Relaxed structures from a DFT study of CH3C(C)OH adsorbed on Ir(111)

They can include metastable forms and reference structures, such as a clean host or a free molecule. Learned potentials proposed many of the starting structures, and made any amorphous part.

A slab (C3H4Ir96O), relaxed in rev-vdW-DF2 with the first 64 atoms held:
104
Lattice="10.9144 0 0 -5.4572 9.4522 0 0 0 30" pbc="T T F"
Ir 1.364 0.788 6
Ir 4.093 0.788 6
Ir 6.822 0.788 6
Ir 9.55 0.788 6
Ir 0 3.151 6
Ir 2.729 3.151 6
Ir 5.457 3.151 6
Ir 8.186 3.151 6
Ir -1.364 5.514 6
Ir 1.364 5.514 6
Ir 4.093 5.514 6
Ir 6.822 5.514 6
Ir -2.729 7.877 6
Ir 0 7.877 6
Ir 2.729 7.877 6
Ir 5.457 7.877 6
Ir 0 0 8.228
Ir 2.729 0 8.228
Ir 5.457 0 8.228
Ir 8.186 0 8.228
Ir -1.364 2.363 8.228
Ir 1.364 2.363 8.228
Ir 4.093 2.363 8.228
Ir 6.822 2.363 8.228
Ir -2.729 4.726 8.228
Ir 0 4.726 8.228
Ir 2.729 4.726 8.228
Ir 5.457 4.726 8.228
Ir -4.093 7.089 8.228
Ir -1.364 7.089 8.228
Ir 1.364 7.089 8.228
Ir 4.093 7.089 8.228
Ir 0 1.575 10.456
Ir 2.729 1.575 10.456
Ir 5.457 1.575 10.456
Ir 8.186 1.575 10.456
Ir -1.364 3.938 10.456
Ir 1.364 3.938 10.456
Ir 4.093 3.938 10.456
Ir 6.822 3.938 10.456
Ir -2.729 6.301 10.456
Ir 0 6.301 10.456
Ir 2.729 6.301 10.456
Ir 5.457 6.301 10.456
Ir -4.093 8.665 10.456
Ir -1.364 8.665 10.456
Ir 1.364 8.665 10.456
Ir 4.093 8.665 10.456
Ir 1.364 0.788 12.684
Ir 4.093 0.788 12.684
Ir 6.822 0.788 12.684
Ir 9.55 0.788 12.684
Ir 0 3.151 12.684
Ir 2.729 3.151 12.684
Ir 5.457 3.151 12.684
Ir 8.186 3.151 12.684
Ir -1.364 5.514 12.684
Ir 1.364 5.514 12.684
Ir 4.093 5.514 12.684
Ir 6.822 5.514 12.684
Ir -2.729 7.877 12.684
Ir 0 7.877 12.684
Ir 2.729 7.877 12.684
Ir 5.457 7.877 12.684
Ir 0.011 0.008 14.919
Ir 2.729 0.007 14.904
Ir -1.352 2.359 14.912
Ir 1.37 2.364 14.883
Ir 4.088 2.359 14.899
Ir 6.822 2.358 14.909
Ir -2.722 4.722 14.897
Ir 0.007 4.714 14.905
Ir 2.732 4.709 14.908
Ir 5.456 4.721 14.896
Ir -4.089 7.092 14.892
Ir -1.361 7.09 14.909
Ir 1.369 7.082 14.897
Ir 4.093 7.088 14.903
Ir 0.002 9.449 14.896
Ir 2.734 9.449 14.897
Ir 5.47 1.565 17.089
Ir 8.185 1.56 17.083
Ir 4.141 3.949 17.077
Ir 6.831 3.934 17.083
Ir -1.391 3.951 17.078
Ir -2.722 6.293 17.083
Ir 0.014 6.298 17.084
Ir 2.736 6.292 17.084
Ir 5.468 6.295 17.081
Ir -4.082 8.617 17.079
Ir 4.096 8.65 17.084
Ir -1.349 8.654 17.091
Ir 1.376 8.654 17.081
Ir -0.034 1.548 17.151
Ir 2.797 1.535 17.175
Ir 1.37 3.984 17.174
C 1.426 2.38 18.381
H 1.984 0.426 19.598
C 0.871 1.958 19.611
H -0.494 3.586 19.876
O 1.335 0.861 20.212
C -0.076 2.747 20.444
H -0.885 2.1 20.815
H 0.471 3.139 21.319

A slab (C3H4Ir96O), relaxed in rev-vdW-DF2 with the first 64 atoms held:
104
Lattice="10.9144 0 0 -5.4572 9.4522 0 0 0 30" pbc="T T F"
Ir 1.364 0.788 6
Ir 4.093 0.788 6
Ir 6.822 0.788 6
Ir 9.55 0.788 6
Ir 0 3.151 6
Ir 2.729 3.151 6
Ir 5.457 3.151 6
Ir 8.186 3.151 6
Ir -1.364 5.514 6
Ir 1.364 5.514 6
Ir 4.093 5.514 6
Ir 6.822 5.514 6
Ir -2.729 7.877 6
Ir 0 7.877 6
Ir 2.729 7.877 6
Ir 5.457 7.877 6
Ir 0 0 8.228
Ir 2.729 0 8.228
Ir 5.457 0 8.228
Ir 8.186 0 8.228
Ir -1.364 2.363 8.228
Ir 1.364 2.363 8.228
Ir 4.093 2.363 8.228
Ir 6.822 2.363 8.228
Ir -2.729 4.726 8.228
Ir 0 4.726 8.228
Ir 2.729 4.726 8.228
Ir 5.457 4.726 8.228
Ir -4.093 7.089 8.228
Ir -1.364 7.089 8.228
Ir 1.364 7.089 8.228
Ir 4.093 7.089 8.228
Ir 0 1.575 10.456
Ir 2.729 1.575 10.456
Ir 5.457 1.575 10.456
Ir 8.186 1.575 10.456
Ir -1.364 3.938 10.456
Ir 1.364 3.938 10.456
Ir 4.093 3.938 10.456
Ir 6.822 3.938 10.456
Ir -2.729 6.301 10.456
Ir 0 6.301 10.456
Ir 2.729 6.301 10.456
Ir 5.457 6.301 10.456
Ir -4.093 8.665 10.456
Ir -1.364 8.665 10.456
Ir 1.364 8.665 10.456
Ir 4.093 8.665 10.456
Ir 1.364 0.788 12.684
Ir 4.093 0.788 12.684
Ir 6.822 0.788 12.684
Ir 9.55 0.788 12.684
Ir 0 3.151 12.684
Ir 2.729 3.151 12.684
Ir 5.457 3.151 12.684
Ir 8.186 3.151 12.684
Ir -1.364 5.514 12.684
Ir 1.364 5.514 12.684
Ir 4.093 5.514 12.684
Ir 6.822 5.514 12.684
Ir -2.729 7.877 12.684
Ir 0 7.877 12.684
Ir 2.729 7.877 12.684
Ir 5.457 7.877 12.684
Ir 0.004 0.003 14.892
Ir 2.734 -0.001 14.908
Ir 8.188 0 14.902
Ir -1.348 2.371 14.913
Ir 1.368 2.372 14.91
Ir 4.1 2.359 14.898
Ir 6.832 2.361 14.897
Ir -2.716 4.728 14.901
Ir -0.002 4.727 14.883
Ir 2.724 4.717 14.91
Ir 5.462 4.722 14.909
Ir -4.086 7.085 14.898
Ir -1.36 7.077 14.9
Ir 1.364 7.072 14.914
Ir 4.092 7.084 14.895
Ir 0.007 9.445 14.896
Ir 0.02 1.528 17.08
Ir 2.753 1.557 17.086
Ir 5.475 1.565 17.081
Ir 8.198 1.566 17.088
Ir 4.122 3.926 17.086
Ir 6.837 3.925 17.084
Ir -2.755 6.318 17.077
Ir 2.779 6.308 17.078
Ir 5.468 6.297 17.083
Ir -4.084 8.659 17.081
Ir -1.343 8.657 17.083
Ir 1.377 8.66 17.085
Ir 4.106 8.657 17.081
Ir -1.401 3.908 17.173
Ir 1.433 3.901 17.154
Ir 0.01 6.348 17.175
C -0.019 4.742 18.379
H -0.575 2.785 19.594
C 0.534 4.321 19.61
H 1.907 5.942 19.867
O 0.073 3.222 20.209
C 1.479 5.112 20.442
H 2.281 4.465 20.825
H 0.93 5.518 21.308

A slab (C3H4Ir96O), relaxed in rev-vdW-DF2 with the first 64 atoms held:
104
Lattice="10.9144 0 0 -5.4572 9.4522 0 0 0 30" pbc="T T F"
Ir 1.364 0.788 6
Ir 4.093 0.788 6
Ir 6.822 0.788 6
Ir 9.55 0.788 6
Ir 0 3.151 6
Ir 2.729 3.151 6
Ir 5.457 3.151 6
Ir 8.186 3.151 6
Ir -1.364 5.514 6
Ir 1.364 5.514 6
Ir 4.093 5.514 6
Ir 6.822 5.514 6
Ir -2.729 7.877 6
Ir 0 7.877 6
Ir 2.729 7.877 6
Ir 5.457 7.877 6
Ir 0 0 8.228
Ir 2.729 0 8.228
Ir 5.457 0 8.228
Ir 8.186 0 8.228
Ir -1.364 2.363 8.228
Ir 1.364 2.363 8.228
Ir 4.093 2.363 8.228
Ir 6.822 2.363 8.228
Ir -2.729 4.726 8.228
Ir 0 4.726 8.228
Ir 2.729 4.726 8.228
Ir 5.457 4.726 8.228
Ir -4.093 7.089 8.228
Ir -1.364 7.089 8.228
Ir 1.364 7.089 8.228
Ir 4.093 7.089 8.228
Ir 0 1.575 10.456
Ir 2.729 1.575 10.456
Ir 5.457 1.575 10.456
Ir 8.186 1.575 10.456
Ir -1.364 3.938 10.456
Ir 1.364 3.938 10.456
Ir 4.093 3.938 10.456
Ir 6.822 3.938 10.456
Ir -2.729 6.301 10.456
Ir 0 6.301 10.456
Ir 2.729 6.301 10.456
Ir 5.457 6.301 10.456
Ir -4.093 8.665 10.456
Ir -1.364 8.665 10.456
Ir 1.364 8.665 10.456
Ir 4.093 8.665 10.456
Ir 1.364 0.788 12.684
Ir 4.093 0.788 12.684
Ir 6.822 0.788 12.684
Ir 9.55 0.788 12.684
Ir 0 3.151 12.684
Ir 2.729 3.151 12.684
Ir 5.457 3.151 12.684
Ir 8.186 3.151 12.684
Ir -1.364 5.514 12.684
Ir 1.364 5.514 12.684
Ir 4.093 5.514 12.684
Ir 6.822 5.514 12.684
Ir -2.729 7.877 12.684
Ir 0 7.877 12.684
Ir 2.729 7.877 12.684
Ir 5.457 7.877 12.684
Ir 0.001 0.001 14.901
Ir 2.738 0.002 14.903
Ir 5.468 0.003 14.907
Ir 1.369 2.364 14.904
Ir 4.093 2.365 14.886
Ir 6.819 2.351 14.91
Ir 9.545 2.355 14.913
Ir -2.723 4.717 14.903
Ir 0.006 4.725 14.902
Ir 2.734 4.724 14.906
Ir 5.461 4.72 14.9
Ir -4.088 7.088 14.893
Ir -1.353 7.091 14.905
Ir 1.371 7.089 14.891
Ir 4.094 7.088 14.901
Ir 2.723 9.448 14.908
Ir 0.024 1.574 17.081
Ir 2.755 1.573 17.08
Ir -1.346 3.932 17.081
Ir 1.377 3.937 17.084
Ir 4.11 3.929 17.082
Ir 6.833 3.979 17.086
Ir -2.707 6.292 17.083
Ir 0.026 6.309 17.079
Ir 2.738 6.302 17.079
Ir 5.472 6.294 17.081
Ir -1.393 8.64 17.084
Ir 4.149 8.636 17.087
Ir -4.076 8.66 17.081
Ir 5.442 1.592 17.19
Ir 8.248 1.585 17.167
Ir 1.391 8.63 17.187
C 6.78 0.749 18.431
H 6.252 2.725 19.626
C 7.339 1.175 19.65
H 3.242 8.997 19.914
O 6.897 2.287 20.24
C 8.287 0.386 20.483
H 9.098 1.031 20.849
H 2.287 9.449 21.361

A slab (C3H4Ir96O), relaxed in rev-vdW-DF2 with the first 64 atoms held:
104
Lattice="10.9144 0 0 -5.4572 9.4522 0 0 0 30" pbc="T T F"
Ir 1.364 0.788 6
Ir 4.093 0.788 6
Ir 6.822 0.788 6
Ir 9.55 0.788 6
Ir 0 3.151 6
Ir 2.729 3.151 6
Ir 5.457 3.151 6
Ir 8.186 3.151 6
Ir -1.364 5.514 6
Ir 1.364 5.514 6
Ir 4.093 5.514 6
Ir 6.822 5.514 6
Ir -2.729 7.877 6
Ir 0 7.877 6
Ir 2.729 7.877 6
Ir 5.457 7.877 6
Ir 0 0 8.228
Ir 2.729 0 8.228
Ir 5.457 0 8.228
Ir 8.186 0 8.228
Ir -1.364 2.363 8.228
Ir 1.364 2.363 8.228
Ir 4.093 2.363 8.228
Ir 6.822 2.363 8.228
Ir -2.729 4.726 8.228
Ir 0 4.726 8.228
Ir 2.729 4.726 8.228
Ir 5.457 4.726 8.228
Ir -4.093 7.089 8.228
Ir -1.364 7.089 8.228
Ir 1.364 7.089 8.228
Ir 4.093 7.089 8.228
Ir 0 1.575 10.456
Ir 2.729 1.575 10.456
Ir 5.457 1.575 10.456
Ir 8.186 1.575 10.456
Ir -1.364 3.938 10.456
Ir 1.364 3.938 10.456
Ir 4.093 3.938 10.456
Ir 6.822 3.938 10.456
Ir -2.729 6.301 10.456
Ir 0 6.301 10.456
Ir 2.729 6.301 10.456
Ir 5.457 6.301 10.456
Ir -4.093 8.665 10.456
Ir -1.364 8.665 10.456
Ir 1.364 8.665 10.456
Ir 4.093 8.665 10.456
Ir 1.364 0.788 12.684
Ir 4.093 0.788 12.684
Ir 6.822 0.788 12.684
Ir 9.55 0.788 12.684
Ir 0 3.151 12.684
Ir 2.729 3.151 12.684
Ir 5.457 3.151 12.684
Ir 8.186 3.151 12.684
Ir -1.364 5.514 12.684
Ir 1.364 5.514 12.684
Ir 4.093 5.514 12.684
Ir 6.822 5.514 12.684
Ir -2.729 7.877 12.684
Ir 0 7.877 12.684
Ir 2.729 7.877 12.684
Ir 5.457 7.877 12.684
Ir 0.005 0 14.908
Ir 5.459 0.002 14.903
Ir 8.19 0.004 14.896
Ir -1.363 2.369 14.899
Ir 1.369 2.362 14.895
Ir 4.102 2.364 14.897
Ir 6.838 2.369 14.908
Ir -2.726 4.721 14.882
Ir -0.007 4.721 14.905
Ir 2.732 4.723 14.909
Ir 5.471 4.727 14.904
Ir -4.083 7.078 14.912
Ir -1.366 7.077 14.918
Ir 1.363 7.084 14.895
Ir 4.099 7.085 14.895
Ir -2.723 9.449 14.897
Ir 8.202 1.529 17.077
Ir 0.015 1.571 17.088
Ir 2.744 1.57 17.081
Ir 5.468 1.572 17.085
Ir 1.381 3.929 17.088
Ir 4.103 3.929 17.087
Ir 0.046 6.315 17.078
Ir 2.738 6.3 17.083
Ir 5.432 6.319 17.08
Ir -4.079 8.672 17.083
Ir -1.35 8.67 17.084
Ir 1.376 8.659 17.082
Ir 4.103 8.657 17.082
Ir -1.296 3.901 17.177
Ir 6.784 3.909 17.173
Ir -2.719 6.344 17.151
C 8.211 4.664 18.381
H 6.242 5.156 19.605
C -2.789 5.356 19.61
H -0.698 5.739 19.862
O 6.946 5.503 20.216
C -1.631 5.787 20.438
H -1.791 6.808 20.811
H -1.553 5.116 21.31

A slab (C3H4Ir96O), relaxed in rev-vdW-DF2 with the first 64 atoms held:
104
Lattice="10.9144 0 0 -5.4572 9.4522 0 0 0 30" pbc="T T F"
Ir 1.364 0.788 6
Ir 4.093 0.788 6
Ir 6.822 0.788 6
Ir 9.55 0.788 6
Ir 0 3.151 6
Ir 2.729 3.151 6
Ir 5.457 3.151 6
Ir 8.186 3.151 6
Ir -1.364 5.514 6
Ir 1.364 5.514 6
Ir 4.093 5.514 6
Ir 6.822 5.514 6
Ir -2.729 7.877 6
Ir 0 7.877 6
Ir 2.729 7.877 6
Ir 5.457 7.877 6
Ir 0 0 8.228
Ir 2.729 0 8.228
Ir 5.457 0 8.228
Ir 8.186 0 8.228
Ir -1.364 2.363 8.228
Ir 1.364 2.363 8.228
Ir 4.093 2.363 8.228
Ir 6.822 2.363 8.228
Ir -2.729 4.726 8.228
Ir 0 4.726 8.228
Ir 2.729 4.726 8.228
Ir 5.457 4.726 8.228
Ir -4.093 7.089 8.228
Ir -1.364 7.089 8.228
Ir 1.364 7.089 8.228
Ir 4.093 7.089 8.228
Ir 0 1.575 10.456
Ir 2.729 1.575 10.456
Ir 5.457 1.575 10.456
Ir 8.186 1.575 10.456
Ir -1.364 3.938 10.456
Ir 1.364 3.938 10.456
Ir 4.093 3.938 10.456
Ir 6.822 3.938 10.456
Ir -2.729 6.301 10.456
Ir 0 6.301 10.456
Ir 2.729 6.301 10.456
Ir 5.457 6.301 10.456
Ir -4.093 8.665 10.456
Ir -1.364 8.665 10.456
Ir 1.364 8.665 10.456
Ir 4.093 8.665 10.456
Ir 1.364 0.788 12.684
Ir 4.093 0.788 12.684
Ir 6.822 0.788 12.684
Ir 9.55 0.788 12.684
Ir 0 3.151 12.684
Ir 2.729 3.151 12.684
Ir 5.457 3.151 12.684
Ir 8.186 3.151 12.684
Ir -1.364 5.514 12.684
Ir 1.364 5.514 12.684
Ir 4.093 5.514 12.684
Ir 6.822 5.514 12.684
Ir -2.729 7.877 12.684
Ir 0 7.877 12.684
Ir 2.729 7.877 12.684
Ir 5.457 7.877 12.684
Ir 0.004 -0.001 14.888
Ir 2.726 -0.001 14.903
Ir 8.195 0.002 14.901
Ir -1.349 2.361 14.908
Ir 1.364 2.362 14.906
Ir 4.093 2.365 14.903
Ir 6.829 2.365 14.9
Ir -2.719 4.721 14.912
Ir 0.01 4.712 14.908
Ir 2.73 4.722 14.89
Ir 5.459 4.727 14.905
Ir -4.093 7.088 14.905
Ir -1.362 7.081 14.899
Ir 1.367 7.081 14.903
Ir 4.095 7.09 14.904
Ir 0.003 9.451 14.895
Ir 2.781 1.545 17.088
Ir 5.468 1.572 17.081
Ir 8.152 1.553 17.085
Ir 4.087 3.938 17.08
Ir 6.822 3.936 17.081
Ir -2.727 6.304 17.081
Ir 0.002 6.34 17.084
Ir 2.732 6.287 17.08
Ir 5.458 6.3 17.084
Ir -4.095 8.669 17.08
Ir -1.356 8.657 17.081
Ir 1.379 8.656 17.083
Ir 4.106 8.668 17.082
Ir 0.011 1.54 17.184
Ir 1.399 3.947 17.186
Ir -1.404 3.965 17.177
C 0.062 3.119 18.43
H 9.514 1.681 19.618
C -0.601 3.398 19.64
H 0.136 5.389 19.905
O -1.349 2.462 20.229
C -0.398 4.616 20.47
H -1.365 5.003 20.82
H 0.197 4.34 21.357
